Relaxed structures: Pnma GdGaO3(110) on R-3c Al2O3(01-12)

1 cell of GdGaO3(110) on 2 of Al2O3(01-12), with [001] along [01-1-1]; the film is strained by +1.2% and −3.2% in the plane and +1.2% along its normal. The learned potential PET-MAD placed the film on the substrate, for up to three pairs of terminations. DFT then relaxed up to 6 Å on each side of the interface, with the rest of the substrate held and the rest of the film rigid, and the same atoms of each slab alone.

The interface (40 Al, 18 Ga, 18 Gd and 114 O atoms), relaxed in r2SCAN+rVV10:
190
Lattice="0 5.1145 0 -9.4981 0 0 0 0 51.2" pbc="T T F"
O -6.357 1.017 6.853
O -1.608 1.017 6.853
O -5.515 3.575 6.854
O -0.766 3.575 6.854
Al -4.884 0.123 7.261
Al -0.135 0.123 7.261
Al -6.988 2.68 7.262
Al -2.239 2.68 7.262
O -8.568 1.597 7.768
O -3.819 1.597 7.768
O -8.053 4.154 7.768
O -3.304 4.154 7.768
Al -7.141 0.474 8.543
Al -2.392 0.474 8.543
Al -9.48 3.032 8.543
Al -4.731 3.032 8.543
O -6.388 2.291 8.992
O -1.639 2.291 8.992
O -5.484 4.849 8.993
O -0.735 4.849 8.993
O -7.86 0.562 10.269
O -3.111 0.562 10.269
O -8.762 3.118 10.269
O -4.013 3.118 10.269
Al -7.122 2.348 10.655
Al -2.373 2.348 10.655
Al -4.75 4.905 10.656
Al -0.001 4.905 10.656
O -5.669 1.233 11.363
O -0.92 1.233 11.363
O -6.203 3.791 11.363
O -1.454 3.791 11.363
Al -7.124 0.119 12.07
Al -2.375 0.119 12.07
Al -4.749 2.676 12.07
Al 0 2.676 12.07
O -7.851 1.909 12.426
O -3.102 1.909 12.426
O -8.771 4.466 12.426
O -4.022 4.466 12.426
O -6.396 0.206 13.771
O -1.647 0.206 13.771
O -5.476 2.763 13.771
O -0.727 2.763 13.771
Al -7.124 1.996 14.126
Al -2.375 1.996 14.126
Al -4.749 4.553 14.126
Al 0 4.553 14.126
O -8.578 0.881 14.834
O -3.829 0.881 14.834
O -8.044 3.438 14.834
O -3.295 3.438 14.834
Al -4.749 2.323 15.542
Al 0 2.323 15.542
Al -7.124 4.881 15.542
Al -2.375 4.881 15.542
O -6.396 1.556 15.898
O -1.647 1.556 15.898
O -5.476 4.114 15.898
O -0.727 4.114 15.898
O -8.771 2.411 17.243
O -4.022 2.411 17.243
O -7.851 4.968 17.243
O -3.102 4.968 17.243
Al -7.124 1.643 17.598
Al -2.375 1.643 17.598
Al -4.749 4.201 17.598
Al 0 4.201 17.598
O -5.668 0.525 18.322
O -0.919 0.529 18.295
O -6.206 3.084 18.312
O -1.454 3.087 18.283
Al -9.487 1.969 19.005
Al -4.769 1.976 19.029
Al -7.129 4.526 19.031
Al -2.366 4.524 18.996
O -7.84 1.198 19.407
O -3.12 1.218 19.369
O -8.761 3.755 19.391
O -4.011 3.751 19.372
O -0.716 2.05 20.661
O -6.378 4.564 20.723
O -1.671 4.582 20.668
O -5.495 2.092 20.765
Al -2.402 1.358 21.041
Al -7.126 1.278 21.138
Al -4.712 3.846 21.061
Al -0.037 3.8 21.105
O -8.591 0.11 21.829
O -3.885 0.186 21.794
O -8.064 2.704 21.909
O -3.357 2.756 21.902
Al -2.351 4.322 22.427
Al -9.495 1.575 22.496
Al -7.049 4.201 22.461
O -1.655 0.882 22.649
Al -4.892 1.612 22.598
O -6.454 0.756 22.837
O -0.809 3.32 22.816
O -5.69 3.279 23.2
O -2.764 4.239 24.154
O -4.245 1.419 24.291
O -9.366 1.238 24.368
Gd -2.145 2.189 24.387
Ga -3.865 5.001 25.321
Ga -8.686 2.472 25.46
Gd -5.685 2.5 25.648
O -7.647 3.916 25.661
O -0.845 2.937 26.225
O -5.391 0.313 26.389
O -2.524 0.78 26.398
O -3.71 3.328 26.418
Gd -0.416 5.101 26.534
O -7.919 1.349 26.768
Ga -6.966 4.86 27.385
Ga -2.294 2.372 27.477
O -6.059 3.281 28.022
O -8.656 4.392 28.345
Gd -4.073 4.769 28.269
O -0.889 1.352 28.532
O -1.944 3.912 28.592
O -3.695 1.819 28.727
Gd -8.278 2.22 28.888
O -6.303 0.735 29.019
Ga -5.34 2.325 29.655
Ga -0.601 4.888 29.664
O -4.343 3.896 30.343
Gd -2.372 2.438 30.498
O -6.975 2.837 30.681
O -8.743 0.765 30.808
O -0.287 3.297 30.816
O -2.009 0.298 30.955
Gd -6.653 5.002 31.128
O -4.662 1.328 31.283
Ga -8.437 2.323 31.944
Ga -3.688 4.882 31.942
O -2.714 3.32 32.603
Gd -0.726 4.758 32.759
O -5.367 4.352 32.932
O -7.09 1.351 33.07
O -8.133 3.883 33.077
O -0.402 1.811 33.207
Gd -5.004 2.212 33.39
O -3.038 0.751 33.544
Ga -2.039 2.322 34.203
Ga -6.789 4.881 34.203
O -1.044 3.896 34.863
Gd -8.571 2.438 35.017
O -3.675 2.837 35.2
O -5.445 0.765 35.328
O -6.486 3.297 35.336
O -8.208 0.298 35.474
Gd -3.354 5.002 35.647
O -1.363 1.328 35.803
Ga -5.138 2.323 36.463
Ga -0.389 4.882 36.462
O -8.913 3.32 37.122
Gd -6.925 4.758 37.278
O -2.068 4.352 37.452
O -3.791 1.351 37.59
O -4.834 3.883 37.597
O -6.601 1.811 37.726
Gd -1.705 2.212 37.909
O -9.237 0.751 38.063
Ga -8.238 2.322 38.723
Ga -3.49 4.881 38.722
O -7.256 3.931 39.359
Gd -5.306 2.453 39.499
O -2.103 0.724 39.748
O -0.391 2.841 39.668
O -3.218 3.277 39.861
O -4.905 0.322 40.071
Gd -0.023 4.978 40.133
O -7.548 1.386 40.311
Ga -1.828 2.23 40.904
Ga -6.575 4.963 41.015
O -5.635 3.348 41.61
Gd -3.599 4.593 41.875
O -0.455 1.262 41.997
O -1.545 3.799 41.985
O -8.203 4.43 41.951
O -3.198 1.579 42.186
Gd -7.967 2.269 42.407
O -6.085 0.906 42.748
Ga -4.846 2.207 42.944
Ga -0.294 4.699 43.185
O -3.88 3.399 43.878
Gd -1.79 2.301 43.961
O -9.24 3.083 44.005
O -1.444 0.277 44.405

The strained slab of Pnma GdGaO3(110) alone (18 Ga, 18 Gd and 54 O atoms), relaxed in r2SCAN+rVV10:
90
Lattice="0 5.1145 0 -9.4981 0 0 0 0 33.6" pbc="T T F"
O -2.529 4.399 6.605
O -4.305 1.528 6.952
Gd -2.238 2.309 6.964
O -0.14 1.215 7.07
Ga -3.751 5.041 7.791
Ga -8.689 2.401 8.019
O -7.5 3.738 8.242
Gd -5.589 2.378 8.569
O -0.828 2.99 8.805
O -5.348 0.173 8.998
O -2.529 0.835 9.004
O -3.571 3.372 8.957
Gd -0.458 0.013 9.089
O -7.885 1.283 9.351
Ga -6.963 4.795 9.974
Ga -2.217 2.398 10.074
O -6.005 3.264 10.693
O -8.626 4.351 10.928
Gd -4.019 4.776 10.854
O -0.852 1.351 11.134
O -1.909 3.912 11.212
O -3.67 1.834 11.296
Gd -8.238 2.186 11.485
O -6.262 0.721 11.612
Ga -5.294 2.311 12.29
Ga -0.553 4.87 12.254
O -4.301 3.883 12.942
Gd -2.331 2.424 13.097
O -6.933 2.824 13.279
O -8.702 0.751 13.407
O -0.246 3.284 13.415
O -1.968 0.285 13.553
Gd -6.612 4.989 13.727
O -4.621 1.315 13.882
Ga -8.395 2.31 14.542
Ga -3.647 4.869 14.541
O -2.673 3.307 15.201
Gd -0.684 4.745 15.357
O -5.326 4.339 15.531
O -7.049 1.338 15.669
O -8.092 3.87 15.676
O -0.361 1.798 15.805
Gd -4.963 2.199 15.988
O -2.996 0.738 16.142
Ga -1.998 2.309 16.802
Ga -6.748 4.868 16.801
O -1.002 3.883 17.461
Gd -8.53 2.424 17.616
O -3.634 2.824 17.799
O -5.403 0.751 17.926
O -6.445 3.284 17.934
O -8.167 0.285 18.073
Gd -3.313 4.989 18.246
O -1.322 1.315 18.401
Ga -5.096 2.31 19.061
Ga -0.348 4.869 19.06
O -8.872 3.307 19.721
Gd -6.884 4.745 19.877
O -2.027 4.339 20.05
O -3.75 1.338 20.188
O -4.793 3.87 20.195
O -6.56 1.798 20.325
Gd -1.664 2.199 20.508
O -9.195 0.738 20.662
Ga -8.197 2.309 21.322
Ga -3.449 4.868 21.32
O -7.215 3.918 21.957
Gd -5.264 2.44 22.098
O -2.062 0.711 22.347
O -0.35 2.828 22.266
O -3.177 3.264 22.459
O -4.864 0.309 22.67
Gd -9.48 4.965 22.732
O -7.507 1.373 22.91
Ga -1.787 2.216 23.502
Ga -6.534 4.949 23.614
O -5.594 3.335 24.209
O -8.162 4.416 24.549
Gd -3.558 4.58 24.474
O -0.414 1.249 24.596
O -1.504 3.785 24.584
O -3.157 1.566 24.785
Gd -7.926 2.255 25.006
O -6.043 0.893 25.346
Ga -4.804 2.194 25.543
Ga -0.253 4.685 25.784
O -3.838 3.386 26.477
Gd -1.749 2.288 26.559
O -9.199 3.069 26.604
O -1.403 0.264 27.003

The interface (40 Al, 18 Ga, 18 Gd and 114 O atoms), relaxed in r2SCAN+rVV10:
190
Lattice="0 5.1145 0 -9.4981 0 0 0 0 51.2" pbc="T T F"
O -6.357 1.017 6.897
O -1.608 1.017 6.897
O -5.515 3.575 6.899
O -0.766 3.575 6.899
Al -4.884 0.123 7.306
Al -0.135 0.123 7.306
Al -6.988 2.68 7.306
Al -2.239 2.68 7.306
O -8.568 1.597 7.812
O -3.819 1.597 7.812
O -8.053 4.154 7.812
O -3.304 4.154 7.812
Al -7.141 0.474 8.587
Al -2.392 0.474 8.587
Al -9.48 3.032 8.588
Al -4.731 3.032 8.588
O -6.388 2.291 9.036
O -1.639 2.291 9.036
O -5.484 4.849 9.037
O -0.735 4.849 9.037
O -7.86 0.562 10.313
O -3.111 0.562 10.313
O -8.762 3.118 10.313
O -4.013 3.118 10.313
Al -7.122 2.348 10.699
Al -2.373 2.348 10.699
Al -4.75 4.905 10.7
Al -0.001 4.905 10.7
O -5.669 1.233 11.407
O -0.92 1.233 11.407
O -6.203 3.791 11.407
O -1.454 3.791 11.407
Al -7.124 0.119 12.115
Al -2.375 0.119 12.115
Al -4.749 2.676 12.115
Al 0 2.676 12.115
O -7.851 1.909 12.47
O -3.102 1.909 12.47
O -8.771 4.466 12.47
O -4.022 4.466 12.47
O -6.396 0.206 13.815
O -1.647 0.206 13.815
O -5.476 2.763 13.815
O -0.727 2.763 13.815
Al -7.124 1.996 14.17
Al -2.375 1.996 14.17
Al -4.749 4.553 14.17
Al 0 4.553 14.17
O -8.578 0.881 14.879
O -3.829 0.881 14.879
O -8.044 3.438 14.879
O -3.295 3.438 14.879
Al -4.749 2.323 15.586
Al 0 2.323 15.586
Al -7.124 4.881 15.586
Al -2.375 4.881 15.586
O -6.396 1.556 15.942
O -1.647 1.556 15.942
O -5.476 4.114 15.942
O -0.727 4.114 15.942
O -8.771 2.411 17.287
O -4.022 2.411 17.287
O -7.851 4.968 17.287
O -3.102 4.968 17.287
Al -7.124 1.643 17.642
Al -2.375 1.643 17.642
Al -4.749 4.201 17.642
Al 0 4.201 17.642
O -0.922 0.532 18.332
O -1.456 3.09 18.345
O -5.67 0.522 18.352
O -6.202 3.079 18.364
Al -0.016 1.974 19.046
Al -4.739 1.962 19.071
Al -7.108 4.523 19.062
Al -2.382 4.533 19.062
O -7.87 1.192 19.396
O -3.102 1.203 19.436
O -8.755 3.776 19.421
O -4.032 3.754 19.452
O -0.686 2.047 20.732
O -1.646 4.629 20.721
O -5.506 1.978 20.75
O -6.388 4.647 20.805
Al -7.185 1.275 21.057
Al -9.492 3.905 21.103
Al -2.304 1.263 21.155
Al -4.742 3.855 21.175
O -7.992 2.718 21.83
O -3.79 0.161 21.928
O -3.268 2.68 21.876
O -8.497 0.198 21.952
Al -4.787 1.651 22.462
Al -9.477 1.782 22.559
Al -7.016 4.084 22.623
Al -2.4 4.168 22.597
O -0.731 3.446 22.74
O -5.428 3.292 22.821
O -1.556 0.817 22.893
O -6.057 0.684 23.296
O -8.975 1.701 24.286
O -7.619 4.014 24.328
O -2.62 3.917 24.44
Gd -0.266 4.799 24.495
Ga -6.397 0.083 25.043
Ga -2.237 2.418 25.421
O -1.377 0.93 26.023
O -3.859 1.905 26.113
Gd -8.411 2.5 26.191
O -6.521 1.45 26.336
O -5.556 4.18 26.399
O -8.515 4.731 26.555
Gd -3.408 4.895 26.625
O -1.403 3.5 26.796
Ga -5.205 2.494 27.332
Ga -0.507 0.009 27.631
Gd -6.991 0.062 28.246
O -9.058 1.573 28.207
O -2.165 0.426 28.514
O -3.914 3.491 28.546
O -4.902 0.966 28.597
O -6.73 2.974 28.634
Gd -1.81 2.626 28.936
O -9.324 4.078 29.12
Ga -8.339 2.506 29.747
Ga -3.627 5.065 29.715
O -7.361 0.938 30.383
Gd -5.39 2.397 30.538
O -0.494 1.997 30.72
O -2.264 4.07 30.848
O -3.305 1.537 30.856
O -5.027 4.536 30.995
Gd -0.173 4.947 31.168
O -7.681 3.506 31.323
Ga -1.956 2.511 31.983
Ga -6.706 5.067 31.982
O -5.732 1.514 32.643
Gd -3.744 0.076 32.798
O -8.386 0.482 32.972
O -1.653 0.951 33.117
O -0.61 3.483 33.11
O -3.42 3.023 33.247
Gd -8.022 2.623 33.429
O -6.056 4.083 33.584
Ga -5.057 2.512 34.243
Ga -0.309 5.067 34.242
O -4.062 0.938 34.902
Gd -2.091 2.397 35.057
O -6.694 1.997 35.24
O -0.006 1.537 35.376
O -8.463 4.07 35.367
O -1.728 4.536 35.514
Gd -6.372 4.947 35.687
O -4.381 3.506 35.843
Ga -8.156 2.511 36.503
Ga -3.407 5.067 36.501
O -2.433 1.514 37.162
Gd -0.445 0.076 37.318
O -5.087 0.482 37.492
O -7.852 0.951 37.637
O -6.809 3.483 37.629
O -0.121 3.023 37.766
Gd -4.723 2.623 37.949
O -2.757 4.083 38.103
Ga -1.758 2.512 38.763
Ga -6.508 5.067 38.762
O -0.763 0.958 39.339
Gd -8.246 2.411 39.515
O -3.438 1.983 39.718
O -6.194 1.505 39.932
O -5.196 4.039 39.892
O -7.96 4.552 39.993
Gd -3.137 4.955 40.125
O -1.126 3.544 40.326
Ga -0.133 0 40.89
Ga -4.873 2.488 41.148
O -8.704 1.579 41.542
Gd -6.675 0.008 41.85
O -1.787 0.629 41.893
O -3.447 3.464 42.038
O -4.558 0.809 42.133
O -6.363 3.02 42.342
Gd -1.352 2.735 42.415
O -9.012 4.136 42.492
Ga -3.215 5.048 43.032
Ga -7.913 2.337 43.124
O -7.34 0.686 43.858
O -9.481 2.261 44.236
O -2.03 4.538 44.281
Gd -9.398 0.018 44.367

The strained slab of Pnma GdGaO3(110) alone (18 Ga, 18 Gd and 54 O atoms), relaxed in r2SCAN+rVV10:
90
Lattice="0 5.1145 0 -9.4981 0 0 0 0 33.6" pbc="T T F"
Gd -0.749 5.001 6.602
O -8.086 0.456 6.695
O -0.652 2.732 6.749
O -2.814 4.276 7.128
Ga -2.219 2.649 7.877
Ga -6.928 5.074 7.964
O -1.181 0.893 8.507
Gd -8.786 2.286 8.598
O -3.775 2.011 8.698
O -5.627 4.175 8.883
O -6.676 1.529 8.966
O -8.396 4.434 9.084
Gd -3.484 4.981 9.156
O -1.429 3.446 9.442
Ga -5.276 2.511 9.88
Ga -0.527 5.016 10.126
O -9.052 1.47 10.703
Gd -7.026 0.046 10.895
O -2.183 0.419 11.043
O -4.936 0.965 11.124
O -3.987 3.503 11.106
O -6.732 2.987 11.28
Gd -1.9 2.596 11.503
O -9.355 4.046 11.664
Ga -8.377 2.496 12.277
Ga -3.656 5.057 12.258
O -7.398 0.933 12.94
Gd -5.427 2.392 13.094
O -0.531 1.992 13.277
O -3.342 1.532 13.413
O -2.3 4.064 13.405
O -5.064 4.531 13.551
Gd -0.21 4.942 13.725
O -7.717 3.501 13.88
Ga -1.993 2.506 14.54
Ga -6.743 5.062 14.539
O -5.769 1.509 15.199
Gd -3.78 0.07 15.355
O -8.422 0.477 15.529
O -1.689 0.946 15.674
O -0.647 3.478 15.666
O -3.457 3.018 15.803
Gd -8.059 2.617 15.986
O -6.092 4.078 16.14
Ga -5.094 2.507 16.8
Ga -0.346 5.062 16.799
O -4.098 0.933 17.459
Gd -2.128 2.392 17.614
O -6.73 1.992 17.796
O -0.043 1.532 17.932
O -8.499 4.064 17.924
O -1.765 4.531 18.07
Gd -6.409 4.942 18.244
O -4.418 3.501 18.399
Ga -8.192 2.506 19.059
Ga -3.444 5.062 19.058
O -2.47 1.509 19.719
Gd -0.481 0.07 19.874
O -5.123 0.477 20.048
O -7.889 0.946 20.193
O -6.846 3.478 20.186
O -0.158 3.018 20.323
Gd -4.76 2.617 20.505
O -2.793 4.078 20.66
Ga -1.795 2.507 21.319
Ga -6.545 5.062 21.318
O -0.8 0.952 21.895
Gd -8.283 2.406 22.071
O -3.474 1.978 22.274
O -5.233 4.033 22.449
O -6.231 1.499 22.488
O -7.996 4.547 22.55
Gd -3.174 4.949 22.682
O -1.163 3.538 22.882
Ga -0.169 5.109 23.447
Ga -4.909 2.483 23.704
O -8.741 1.573 24.099
Gd -6.712 0.002 24.406
O -1.823 0.624 24.449
O -3.484 3.458 24.595
O -4.595 0.804 24.69
O -6.4 3.015 24.899
Gd -1.389 2.729 24.971
O -9.049 4.131 25.049
Ga -3.252 5.043 25.588
Ga -7.95 2.332 25.681
O -7.377 0.68 26.415
O -0.019 2.255 26.792
O -2.066 4.532 26.838
Gd -9.435 0.012 26.923
